Relaxed structures: P-3m1 MgBr2(0001) on Pnna GeAsSe(001)

12 cells of MgBr2(0001) on 3 of GeAsSe(001), with [11-20] along [110]; the film is strained by +4.7% and −2.2% in the plane and −0.3% along its normal. The learned potential PET-MAD placed the film on the substrate, for up to three pairs of terminations. DFT then relaxed up to 6 Å on each side of the interface, with the rest of the substrate held and the rest of the film rigid, and the same atoms of each slab alone.

The interface (48 As, 72 Br, 48 Ge, 36 Mg and 48 Se atoms), relaxed in r2SCAN+rVV10:
252
Lattice="5.0911 10.1889 0 -10.1823 10.1889 0 0 0 53.76" pbc="T T F"
Se -0.352 1.583 6.941
Se -7.282 8.609 6.939
Se -2.191 8.609 6.939
Se 2.9 8.609 6.939
Se -5.443 11.772 6.941
Se -0.352 11.772 6.941
As -2.943 4.232 7.216
As -4.689 5.965 7.215
As 0.402 5.965 7.215
As -8.034 14.42 7.216
As -2.943 14.42 7.216
As -4.689 16.154 7.215
Ge -6.359 10.189 8.423
Ge -1.268 10.189 8.423
Ge 3.823 10.189 8.423
Ge 1.03 2.556 8.615
Ge -3.57 7.64 8.617
Ge 1.521 7.64 8.617
Ge -4.061 12.745 8.615
Ge 1.03 12.745 8.615
Ge -3.57 17.829 8.617
Ge -1.27 5.096 8.819
Ge -6.361 15.285 8.819
Ge -1.27 15.285 8.819
As -4.686 9.315 10.021
As 0.406 9.315 10.021
As -8.037 11.068 10.015
As -2.946 11.068 10.015
As 2.145 11.068 10.015
As -4.686 19.503 10.021
Se -0.373 3.491 10.295
Se -2.166 6.698 10.294
Se 2.925 6.698 10.294
Se -5.464 13.68 10.295
Se -0.373 13.68 10.295
Se -2.166 16.887 10.294
Se -2.91 3.502 12.918
Se -4.726 6.687 12.918
Se 0.365 6.687 12.918
Se -8.002 13.691 12.918
Se -2.91 13.691 12.918
Se -4.726 16.876 12.918
As -0.4 0.873 13.153
As -7.237 9.316 13.153
As -2.146 9.316 13.153
As 2.945 9.316 13.153
As -5.491 11.062 13.153
As -0.4 11.062 13.153
Ge -3.818 5.094 14.403
Ge 1.273 5.094 14.403
Ge -3.818 15.283 14.403
Ge -1.496 2.547 14.579
Ge -6.141 7.642 14.579
Ge -1.05 7.642 14.579
Ge -6.587 12.736 14.579
Ge -1.496 12.736 14.579
Ge -6.141 17.831 14.579
Ge -8.909 10.189 14.755
Ge -3.818 10.189 14.755
Ge 1.273 10.189 14.755
As -0.4 4.222 16.005
As -2.146 5.967 16.005
As 2.945 5.967 16.005
As -5.491 14.411 16.005
As -0.4 14.411 16.005
As -2.146 16.156 16.005
Se -4.726 8.597 16.24
Se 0.365 8.597 16.24
Se -8.002 11.781 16.24
Se -2.91 11.781 16.24
Se 2.181 11.781 16.24
Se -4.726 18.786 16.24
Se -0.365 1.592 18.839
Se -7.272 8.597 18.839
Se -2.181 8.597 18.839
Se 2.91 8.597 18.839
Se -5.456 11.781 18.839
Se -0.365 11.781 18.839
As -2.945 4.222 19.074
As -4.691 5.967 19.074
As 0.4 5.967 19.074
As -8.037 14.411 19.074
As -2.945 14.411 19.074
As -4.691 16.156 19.074
Ge -6.364 10.189 20.325
Ge -1.273 10.189 20.325
Ge 3.818 10.189 20.325
Ge 1.05 2.547 20.501
Ge -3.595 7.642 20.501
Ge 1.496 7.642 20.501
Ge -4.041 12.736 20.501
Ge 1.05 12.736 20.501
Ge -3.595 17.831 20.501
Ge -1.273 5.094 20.676
Ge -6.364 15.283 20.676
Ge -1.273 15.283 20.676
As -4.691 9.316 21.927
As 0.4 9.316 21.927
As -8.037 11.062 21.927
As -2.945 11.062 21.927
As 2.146 11.062 21.927
As -4.691 19.505 21.927
Se -0.365 3.502 22.162
Se -2.181 6.687 22.162
Se 2.91 6.687 22.162
Se -5.456 13.691 22.162
Se -0.365 13.691 22.162
Se -2.181 16.876 22.162
Se -2.888 3.498 24.77
Se -4.712 6.712 24.763
Se 0.364 6.715 24.79
Se -8.011 13.66 24.793
Se -2.934 13.665 24.762
Se -4.755 16.879 24.774
As -0.397 0.863 25.066
As -7.248 9.319 25.055
As -2.147 9.32 25.058
As 2.936 9.326 25.066
As -5.502 11.056 25.06
As -0.4 11.057 25.05
Ge -3.807 5.103 26.229
Ge 1.267 5.093 26.242
Ge -3.839 15.271 26.232
Ge -6.132 7.632 26.437
Ge -1.515 12.743 26.435
Ge -1.495 2.56 26.457
Ge -1.041 7.645 26.472
Ge -6.606 12.73 26.476
Ge -6.151 17.817 26.458
Ge -8.916 10.171 26.674
Ge -3.824 10.188 26.659
Ge 1.268 10.205 26.669
As -0.398 14.425 27.819
As -2.157 16.139 27.823
As -0.387 4.236 27.858
As -2.147 5.955 27.862
As 2.923 5.95 27.857
As -5.5 14.42 27.865
Se -4.736 8.576 28.122
Se 0.345 8.617 28.149
Se -2.911 11.802 28.121
Se 2.192 11.811 28.133
Se -4.75 18.754 28.136
Se -7.991 11.759 28.154
Br -1.522 3.406 31.433
Br -3.639 6.806 31.444
Br 0.19 6.79 31.416
Br -9.556 10.236 31.448
Br -5.741 10.237 31.443
Br -1.922 10.191 31.444
Br 1.891 10.188 31.449
Br -7.857 13.629 31.416
Br -4.021 13.622 31.447
Br -6.144 17.015 31.435
Br -0.23 13.591 31.467
Br -2.339 17.031 31.467
Mg 0.474 2.291 32.916
Mg -1.658 5.668 32.915
Mg 2.173 5.681 32.905
Mg -7.581 9.1 32.94
Mg -3.774 9.078 32.926
Mg 0.04 9.058 32.92
Mg 3.871 9.08 32.928
Mg -5.883 12.484 32.916
Mg -2.071 12.459 32.941
Mg 1.74 12.455 32.94
Mg -4.183 15.88 32.939
Mg -5.467 5.679 32.951
Br -3.493 4.533 34.42
Br 0.323 4.538 34.394
Br -1.799 7.918 34.406
Br 2.019 7.921 34.4
Br -5.611 7.95 34.425
Br -3.921 11.337 34.418
Br -0.103 11.313 34.423
Br 3.718 11.334 34.413
Br -7.734 11.36 34.412
Br -6.041 14.739 34.403
Br -2.222 14.733 34.428
Br -4.343 18.143 34.419
Br -1.619 3.339 37.676
Br -3.741 6.735 37.676
Br 0.077 6.735 37.676
Br -9.681 10.131 37.676
Br -5.862 10.131 37.676
Br -2.044 10.131 37.676
Br 1.775 10.131 37.676
Br -7.983 13.527 37.676
Br -4.165 13.528 37.676
Br -0.347 13.528 37.676
Br -6.286 16.924 37.676
Br -2.468 16.924 37.676
Mg 0.357 2.205 39.161
Mg -5.582 5.601 39.161
Mg -1.764 5.601 39.161
Mg 2.054 5.601 39.161
Mg -7.704 8.997 39.161
Mg -3.885 8.997 39.161
Mg -0.067 8.997 39.161
Mg 3.751 8.997 39.161
Mg -6.007 12.394 39.161
Mg -2.188 12.394 39.161
Mg 1.63 12.394 39.161
Mg -4.309 15.79 39.161
Br -3.606 4.465 40.644
Br 0.213 4.465 40.644
Br -5.727 7.861 40.644
Br -1.909 7.861 40.644
Br 1.91 7.861 40.644
Br -7.848 11.257 40.644
Br -4.03 11.257 40.644
Br -0.212 11.257 40.644
Br 3.607 11.257 40.644
Br -6.151 14.654 40.644
Br -2.333 14.654 40.644
Br -4.454 18.05 40.644
Br -1.697 3.297 43.885
Br -3.818 6.693 43.885
Br 0 6.693 43.885
Br -9.758 10.089 43.885
Br -5.939 10.089 43.885
Br -2.121 10.09 43.885
Br 1.697 10.09 43.885
Br -8.06 13.486 43.885
Br -4.242 13.486 43.885
Br -0.424 13.486 43.885
Br -6.363 16.882 43.885
Br -2.545 16.882 43.885
Mg 0.274 2.161 45.366
Mg -1.847 5.558 45.366
Mg 1.971 5.558 45.366
Mg -7.787 8.954 45.366
Mg -3.968 8.954 45.366
Mg -0.15 8.954 45.366
Mg 3.668 8.954 45.366
Mg -6.09 12.35 45.366
Mg -2.271 12.35 45.366
Mg 1.547 12.35 45.366
Mg -4.393 15.747 45.366
Mg -0.574 15.747 45.366
Br -3.691 4.419 46.859
Br 0.127 4.419 46.859
Br -5.813 7.815 46.859
Br -1.994 7.815 46.859
Br 1.824 7.815 46.859
Br -7.934 11.211 46.859
Br -4.116 11.211 46.859
Br -0.297 11.211 46.859
Br 3.521 11.211 46.859
Br -6.237 14.608 46.859
Br -2.419 14.608 46.859
Br -4.54 18.004 46.859

The strained slab of P-3m1 MgBr2(0001) alone (72 Br and 36 Mg atoms), relaxed in r2SCAN+rVV10:
108
Lattice="5.0911 10.1889 0 -10.1823 10.1889 0 0 0 28.8" pbc="T T F"
Br -1.471 3.458 6.692
Br -3.59 6.857 6.692
Br 0.229 6.856 6.691
Br -9.532 10.251 6.691
Br -5.713 10.251 6.692
Br -1.896 10.251 6.692
Br 1.923 10.251 6.691
Br -7.834 13.647 6.695
Br -4.015 13.648 6.692
Br -0.197 13.647 6.694
Br -6.139 17.044 6.691
Br -2.319 17.045 6.692
Mg 0.499 2.322 8.181
Mg -5.438 5.721 8.179
Mg -1.619 5.719 8.183
Mg 2.195 5.719 8.182
Mg -7.562 9.117 8.182
Mg -3.743 9.116 8.184
Mg 0.074 9.115 8.18
Mg 3.893 9.116 8.181
Mg -5.864 12.512 8.182
Mg -2.046 12.511 8.181
Mg 1.773 12.511 8.181
Mg -4.169 15.909 8.181
Br -3.466 4.576 9.662
Br 0.351 4.578 9.666
Br -5.591 7.975 9.664
Br -1.77 7.975 9.664
Br 2.046 7.973 9.663
Br -7.71 11.373 9.665
Br -3.891 11.37 9.665
Br -0.073 11.369 9.663
Br 3.745 11.37 9.665
Br -6.015 14.767 9.663
Br -2.195 14.767 9.661
Br -4.317 18.162 9.664
Br -1.619 3.367 12.926
Br -3.74 6.763 12.926
Br 0.078 6.763 12.926
Br -9.68 10.159 12.926
Br -5.862 10.159 12.926
Br -2.043 10.159 12.926
Br 1.775 10.159 12.926
Br -7.983 13.556 12.926
Br -4.165 13.556 12.926
Br -0.346 13.556 12.926
Br -6.286 16.952 12.926
Br -2.468 16.952 12.926
Mg 0.358 2.233 14.411
Mg -5.582 5.629 14.411
Mg -1.764 5.629 14.411
Mg 2.055 5.629 14.411
Mg -7.703 9.025 14.411
Mg -3.885 9.025 14.411
Mg -0.067 9.025 14.411
Mg 3.752 9.025 14.411
Mg -6.006 12.421 14.411
Mg -2.188 12.422 14.411
Mg 1.63 12.422 14.411
Mg -4.309 15.818 14.411
Br -3.605 4.493 15.895
Br 0.213 4.493 15.895
Br -5.727 7.889 15.895
Br -1.908 7.889 15.895
Br 1.91 7.889 15.895
Br -7.848 11.285 15.895
Br -4.03 11.285 15.895
Br -0.211 11.285 15.895
Br 3.607 11.285 15.895
Br -6.151 14.682 15.895
Br -2.333 14.682 15.895
Br -4.454 18.078 15.895
Br -1.696 3.325 19.135
Br -3.818 6.721 19.135
Br 0.001 6.721 19.135
Br -9.757 10.117 19.135
Br -5.939 10.117 19.135
Br -2.12 10.118 19.135
Br 1.698 10.118 19.135
Br -8.06 13.514 19.135
Br -4.242 13.514 19.135
Br -0.424 13.514 19.135
Br -6.363 16.91 19.135
Br -2.545 16.91 19.135
Mg 0.275 2.189 20.616
Mg -1.847 5.586 20.616
Mg 1.972 5.586 20.616
Mg -7.786 8.982 20.616
Mg -3.968 8.982 20.616
Mg -0.15 8.982 20.616
Mg 3.669 8.982 20.616
Mg -6.089 12.378 20.616
Mg -2.271 12.378 20.616
Mg 1.547 12.378 20.616
Mg -4.392 15.775 20.616
Mg -0.574 15.775 20.616
Br -3.691 4.447 22.11
Br 0.127 4.447 22.11
Br -5.812 7.843 22.11
Br -1.994 7.843 22.11
Br 1.824 7.843 22.11
Br -7.934 11.239 22.11
Br -4.115 11.239 22.11
Br -0.297 11.239 22.11
Br 3.521 11.239 22.11
Br -6.237 14.636 22.11
Br -2.418 14.636 22.11
Br -4.54 18.032 22.11
